Relaxed surfaces of Zn2SeS (P-4m2)

Miller indices refer to the conventional cell with roughly a = 3.9 Å, c = 5.5 Å. A slab's termination, or an adsorbate's site, needn't be the most stable one. Unless it was free, the lattice is the bulk crystal's, which may come from another functional.

A (112) slab (10 S, 10 Se and 20 Zn atoms), relaxed in r2SCAN with the first 16 atoms held:
40
Lattice="5.5275 0 0 0 7.8166 0 0 0 31.6282" pbc="T T F"
Zn 1.382 3.856 12.832
Zn 1.382 0.049 12.933
S 2.764 1.953 12.883
Se 2.764 5.861 12.883
Zn 4.146 1.902 14.787
Se 0 3.907 14.837
S 0 7.815 14.837
Zn 4.146 5.911 14.887
Zn 1.382 7.764 16.741
Se 2.764 1.952 16.791
Zn 1.382 3.957 16.842
S 2.764 5.86 16.791
S 0 3.906 18.745
Zn 4.146 5.81 18.695
Se 0 7.814 18.745
Zn 4.146 2.002 18.796
Se 0.122 3.948 6.804
S 0.076 7.77 6.96
Zn 4.61 1.919 7.453
Zn 4.473 5.888 7.508
Zn 1.344 3.963 8.911
Zn 1.403 7.755 8.856
Se 2.764 1.966 8.973
S 2.761 5.845 9.016
Se 0.024 0.007 10.912
S 0.02 3.9 10.903
Zn 4.174 5.808 10.914
Zn 4.143 2.005 10.994
Zn 1.379 3.853 20.634
Zn 1.41 0.051 20.714
S 2.784 1.959 20.725
Se 2.788 5.852 20.716
S 5.525 0.014 22.612
Zn 4.108 1.896 22.718
Se 0 3.893 22.655
Zn 4.167 5.921 22.772
Zn 1.709 7.788 24.12
Zn 1.846 3.94 24.175
S 2.84 5.905 24.668
Se 2.886 1.91 24.825
